Relaxed structures: Fm-3m DyH2(111) on R-3c Al2O3(0001)

7 cells of DyH2(111) on 4 of Al2O3(0001), with [12-3] along [1-210]; the film is strained by −1.8% and −1.8% in the plane and +0.8% along its normal. The learned potential PET-MAD placed the film on the substrate, for up to three pairs of terminations. DFT then relaxed up to 6 Å on each side of the interface, with the rest of the substrate held and the rest of the film rigid, and the same atoms of each slab alone.

The interface (64 Al, 28 Dy, 56 H and 96 O atoms), relaxed in r2SCAN+rVV10:
244
Lattice="9.4981 0 0 -4.7491 8.2256 0 0 0 43.2" pbc="T T F"
Al 0.001 2.742 7.505
Al 4.75 2.742 7.505
Al -2.374 6.855 7.505
Al 2.375 6.855 7.505
O 3.249 0.062 7.698
O 7.999 0.062 7.698
O 0.804 1.268 7.698
O 5.553 1.268 7.698
O 3.071 2.781 7.697
O 7.82 2.781 7.697
O 0.875 4.175 7.698
O 5.624 4.175 7.698
O -1.571 5.381 7.698
O 3.178 5.381 7.698
O 0.697 6.894 7.697
O 5.446 6.894 7.697
Al 2.375 1.37 8.58
Al 7.124 1.37 8.58
Al 0 5.483 8.58
Al 4.749 5.483 8.58
Al 0 0 8.844
Al 4.749 0 8.844
Al -2.374 4.112 8.844
Al 2.375 4.112 8.844
O 1.637 0.089 9.844
O 6.386 0.089 9.844
O 3.853 1.371 9.845
O 8.602 1.371 9.845
O 1.634 2.649 9.844
O 6.383 2.649 9.844
O -0.737 4.202 9.844
O 4.012 4.202 9.844
O 1.478 5.484 9.845
O 6.227 5.484 9.845
O -0.74 6.762 9.844
O 4.009 6.762 9.844
Al 0 2.741 10.719
Al 4.749 2.741 10.719
Al -2.375 6.854 10.719
Al 2.375 6.854 10.719
Al 2.374 1.371 11.176
Al 7.123 1.371 11.176
Al 0 5.484 11.176
Al 4.749 5.484 11.176
O 0.727 1.482 12.022
O 5.476 1.482 12.022
O -1.454 2.742 12.022
O 3.295 2.742 12.022
O 0.727 4.001 12.022
O 5.476 4.001 12.022
O -1.647 5.595 12.022
O 3.102 5.595 12.022
O -3.829 6.855 12.022
O 0.92 6.855 12.022
O -1.647 8.114 12.022
O 3.102 8.114 12.022
Al 0 0 12.86
Al 4.749 0 12.86
Al -2.375 4.113 12.86
Al 2.375 4.113 12.86
Al 0 2.742 13.342
Al 4.749 2.742 13.342
Al -2.375 6.855 13.342
Al 2.374 6.855 13.342
O 1.454 0 14.18
O 6.203 0 14.18
O -0.727 1.26 14.18
O 4.022 1.26 14.18
O 1.647 2.853 14.18
O 6.396 2.853 14.18
O -0.92 4.113 14.18
O 3.829 4.113 14.18
O -3.102 5.372 14.18
O 1.647 5.372 14.18
O -0.727 6.966 14.18
O 4.022 6.966 14.18
Al 2.374 1.371 15.018
Al 7.124 1.371 15.018
Al 0 5.484 15.018
Al 4.749 5.484 15.018
Al 0 0 15.501
Al 4.749 0 15.501
Al -2.375 4.113 15.501
Al 2.375 4.113 15.501
O 3.102 0.111 16.339
O 7.851 0.111 16.339
O 0.92 1.371 16.339
O 5.669 1.371 16.339
O 3.102 2.631 16.339
O 7.851 2.631 16.339
O 0.727 4.224 16.339
O 5.476 4.224 16.339
O -1.454 5.484 16.339
O 3.295 5.484 16.339
O 0.727 6.743 16.339
O 5.476 6.743 16.339
Al 0 2.742 17.177
Al 4.749 2.742 17.177
Al -2.375 6.855 17.177
Al 2.374 6.855 17.177
Al 2.374 1.371 17.66
Al 7.124 1.371 17.66
Al 0 5.484 17.66
Al 4.749 5.484 17.66
O -0.727 1.482 18.498
O 4.022 1.482 18.498
O 1.454 2.742 18.498
O 6.203 2.742 18.498
O -0.727 4.001 18.498
O 4.022 4.001 18.498
O -3.102 5.595 18.498
O 1.647 5.595 18.498
O -0.92 6.855 18.498
O 3.829 6.855 18.498
O -3.102 8.114 18.498
O 1.647 8.114 18.498
Al 4.748 0.011 19.319
Al 2.385 4.108 19.319
Al 7.115 4.106 19.32
Al 0 0 19.367
Al 0.01 2.728 19.81
Al 4.75 2.742 19.824
Al -2.39 6.853 19.809
Al 2.382 6.869 19.81
O 5.503 1.25 20.615
O 3.081 2.836 20.615
O 5.665 4.139 20.616
O 8.03 0.012 20.706
O 0.747 1.267 20.706
O -1.611 2.85 20.68
O 0.889 4.113 20.689
O -1.63 5.4 20.69
O 3.087 5.406 20.681
O 0.743 6.936 20.689
O 5.475 6.946 20.707
O -1.475 8.195 20.68
Al 0.001 5.483 21.576
Al 2.407 1.366 21.669
Al 7.114 1.399 21.669
Al 4.731 5.459 21.67
Al 4.753 0.027 21.896
Al 2.399 4.097 21.897
Al 7.1 4.099 21.897
Al 0.002 0.001 22.002
O 3.912 1.336 22.722
O 6.385 2.717 22.722
O 3.953 4.17 22.724
O 6.294 0.149 22.817
O 1.736 2.702 22.818
O 6.223 5.372 22.82
O 1.599 0.063 22.891
O 8.647 1.353 22.888
O -0.805 4.261 22.89
O 1.463 5.397 22.889
O -0.655 6.793 22.889
O 4.007 6.811 22.888
Al 0.067 2.77 23.168
Al -2.382 6.785 23.164
Al 2.321 6.895 23.166
Al 4.75 2.74 23.338
H 0.446 3.216 24.82
Dy 0.001 5.495 24.844
H -2.188 6.244 24.82
H 1.752 7.001 24.819
H -0.004 0.008 25.25
H 3.351 1.162 25.186
H 6.834 2.324 25.18
H 4.075 4.764 25.173
Dy 5.399 0.863 25.729
Dy 2.793 3.133 25.711
Dy 6.065 4.255 25.718
Dy -0.776 1.873 26.002
Dy 3.525 6.624 26.001
Dy -2.745 7.979 25.991
H -1.238 4.11 26.198
H 1.816 5.109 26.227
H -0.578 7.257 26.219
H 7.375 0.308 26.57
H 1.326 1.703 26.571
H 4.749 2.751 26.582
H 5.555 6.242 26.571
H 5.428 0.775 27.933
H 2.692 3.151 27.925
H 6.119 4.327 27.93
H -0.004 5.482 28.018
H -0.677 2.013 28.092
H 3.357 6.643 28.094
H -2.668 7.824 28.088
Dy 4.746 2.748 28.745
Dy 7.456 0.403 28.811
Dy 1.361 1.576 28.817
Dy -1.357 3.966 28.777
Dy 1.989 5.079 28.765
Dy 5.429 6.267 28.806
Dy -0.635 7.414 28.764
H 0.668 3.521 29.546
H -2.037 5.894 29.547
H 1.377 7.049 29.547
H 0.004 0.002 29.584
H 3.416 1.171 29.551
H 6.776 2.374 29.556
H 4.059 4.691 29.553
H 7.462 0.409 30.998
H 1.356 1.584 30.998
H 4.748 2.759 30.998
H -1.358 3.934 30.998
H 2.034 5.109 30.998
H 5.426 6.285 30.998
H -0.68 7.46 30.998
Dy -0.001 0.017 31.769
Dy 3.391 1.192 31.769
Dy 6.783 2.367 31.769
Dy 0.677 3.542 31.769
Dy 4.069 4.717 31.769
Dy -2.037 5.893 31.769
Dy 1.355 7.067 31.769
H 5.426 0.801 32.57
H -0.68 1.976 32.57
H 2.712 3.151 32.57
H 6.104 4.326 32.57
H -0.002 5.501 32.57
H 3.391 6.676 32.57
H -2.715 7.851 32.57
H -0.003 0.015 34.045
H 3.389 1.19 34.045
H 6.781 2.365 34.045
H 0.675 3.54 34.045
H 4.067 4.715 34.045
H -2.038 5.89 34.045
H 1.354 7.065 34.045
Dy 5.428 0.798 34.762
Dy -0.678 1.974 34.762
Dy 2.714 3.149 34.762
Dy 6.106 4.324 34.762
Dy 0 5.499 34.762
Dy 3.392 6.674 34.762
Dy -2.714 7.849 34.762
H 7.461 0.412 35.716
H 1.355 1.587 35.716
H 4.747 2.762 35.716
H -1.359 3.937 35.716
H 2.033 5.112 35.716
H 5.426 6.287 35.716
H -0.68 7.462 35.716

The strained slab of Fm-3m DyH2(111) alone (28 Dy and 56 H atoms), relaxed in r2SCAN+rVV10:
84
Lattice="9.4981 0 0 -4.7491 8.2256 0 0 0 24" pbc="T T F"
H 0.011 0 6.625
H 3.404 1.175 6.625
H 6.796 2.35 6.625
H 0.69 3.525 6.625
H 4.082 4.7 6.625
H -2.024 5.875 6.625
H 1.368 7.05 6.625
Dy 5.439 0.782 7.594
Dy -0.667 1.958 7.594
Dy 2.725 3.133 7.594
Dy 6.117 4.308 7.594
Dy 0.011 5.483 7.594
Dy 3.403 6.658 7.594
Dy -2.703 7.833 7.594
H 7.475 0.392 8.253
H 1.369 1.567 8.253
H 4.761 2.743 8.253
H -1.345 3.918 8.253
H 2.047 5.093 8.253
H 5.439 6.268 8.253
H -0.667 7.443 8.253
H 5.439 0.779 9.736
H -0.667 1.954 9.736
H 2.725 3.129 9.736
H 6.117 4.304 9.736
H 0.011 5.479 9.736
H 3.404 6.654 9.736
H -2.703 7.829 9.736
Dy 7.475 0.384 10.513
Dy 1.369 1.56 10.513
Dy 4.761 2.735 10.513
Dy -1.345 3.91 10.513
Dy 2.047 5.085 10.513
Dy 5.439 6.26 10.513
Dy -0.667 7.435 10.513
H 3.406 1.166 11.296
H 6.798 2.341 11.296
H 0.692 3.516 11.296
H 4.084 4.691 11.296
H -2.022 5.866 11.296
H 1.371 7.041 11.296
H -4.735 8.216 11.296
H 7.469 0.389 12.735
H 1.363 1.564 12.735
H 4.755 2.739 12.735
H -1.351 3.914 12.735
H 2.042 5.089 12.735
H 5.434 6.264 12.735
H -0.672 7.439 12.735
Dy 3.398 1.172 13.505
Dy 6.79 2.347 13.505
Dy 0.685 3.522 13.505
Dy 4.077 4.697 13.505
Dy -2.029 5.872 13.505
Dy 1.363 7.047 13.505
Dy -4.743 8.222 13.505
H 5.433 0.781 14.307
H -0.673 1.956 14.307
H 2.72 3.131 14.307
H 6.112 4.306 14.307
H 0.006 5.481 14.307
H 3.398 6.656 14.307
H -2.708 7.831 14.307
H 3.397 1.169 15.781
H 6.789 2.345 15.781
H 0.683 3.519 15.781
H 4.075 4.695 15.781
H -2.031 5.87 15.781
H 1.361 7.045 15.781
H -4.745 8.22 15.781
Dy 5.435 0.778 16.499
Dy -0.671 1.953 16.499
Dy 2.721 3.128 16.499
Dy 6.114 4.303 16.499
Dy 0.008 5.479 16.499
Dy 3.4 6.654 16.499
Dy -2.706 7.829 16.499
H 7.468 0.391 17.453
H 1.362 1.566 17.453
H 4.755 2.741 17.453
H -1.351 3.917 17.453
H 2.041 5.092 17.453
H 5.433 6.267 17.453
H -0.673 7.442 17.453
